Relaxed crystal structures

IrSn3S (C2/c), relaxed in r2SCAN+rVV10:
{"group": "C2/c", "cell": {"a": 11.867, "b": 7.084, "c": 11.902, "beta": 109.39}, "sites": [["Ir", "4c", 0.25, 0.25, 0], ["Ir", "4e", 0, 0.2406, 0.25], ["Sn", "8f", 0.0463, 0.1884, 0.0463], ["Sn", "8f", 0.1482, 0.5002, 0.8461], ["Sn", "8f", 0.1687, 0.0023, 0.836], ["S", "8f", 0.1442, 0.2657, 0.6496]]}

IrP2 (P21/c), relaxed in r2SCAN+rVV10:
{"group": "P2_1/c", "cell": {"a": 5.757, "b": 5.796, "c": 5.858, "beta": 111.38}, "sites": [["Ir", "4e", 0.2279, 0.0011, 0.2082], ["P", "4e", 0.1656, 0.1234, 0.8115], ["P", "4e", 0.3421, 0.6186, 0.1296]]}

AuIrSe4 (P2/m), relaxed in r2SCAN+rVV10:
{"group": "P2/m", "cell": {"a": 4.849, "b": 3.731, "c": 7.154, "beta": 91.84}, "sites": [["Au", "1a", 0, 0, 0], ["Ir", "1f", 0, 0.5, 0.5], ["Se", "2m", 0.2976, 0, 0.3935], ["Se", "2n", 0.2173, 0.5, 0.8199]]}

IrSbSe4 (P21/m), relaxed in r2SCAN+rVV10:
{"group": "P2_1/m", "cell": {"a": 14.005, "b": 3.787, "c": 7.924, "beta": 132.36}, "sites": [["Ir", "2e", 0.201, 0.25, 0.0977], ["Sb", "2e", 0.4812, 0.75, 0.2058], ["Se", "2e", 0.0675, 0.75, 0.8351], ["Se", "2e", 0.1476, 0.25, 0.3325], ["Se", "2e", 0.3544, 0.75, 0.3496], ["Se", "2e", 0.3059, 0.25, 0.9308]]}

IrSn3S (P4/nmm), relaxed in r2SCAN+rVV10:
{"group": "P4/nmm", "origin": 1, "cell": {"a": 4.611, "c": 10.505}, "sites": [["Ir", "2c", 0, 0.5, 0.1583], ["Sn", "2a", 0, 0, 0], ["Sn", "4f", 0, 0, 0.2933], ["S", "2c", 0, 0.5, 0.5775]]}
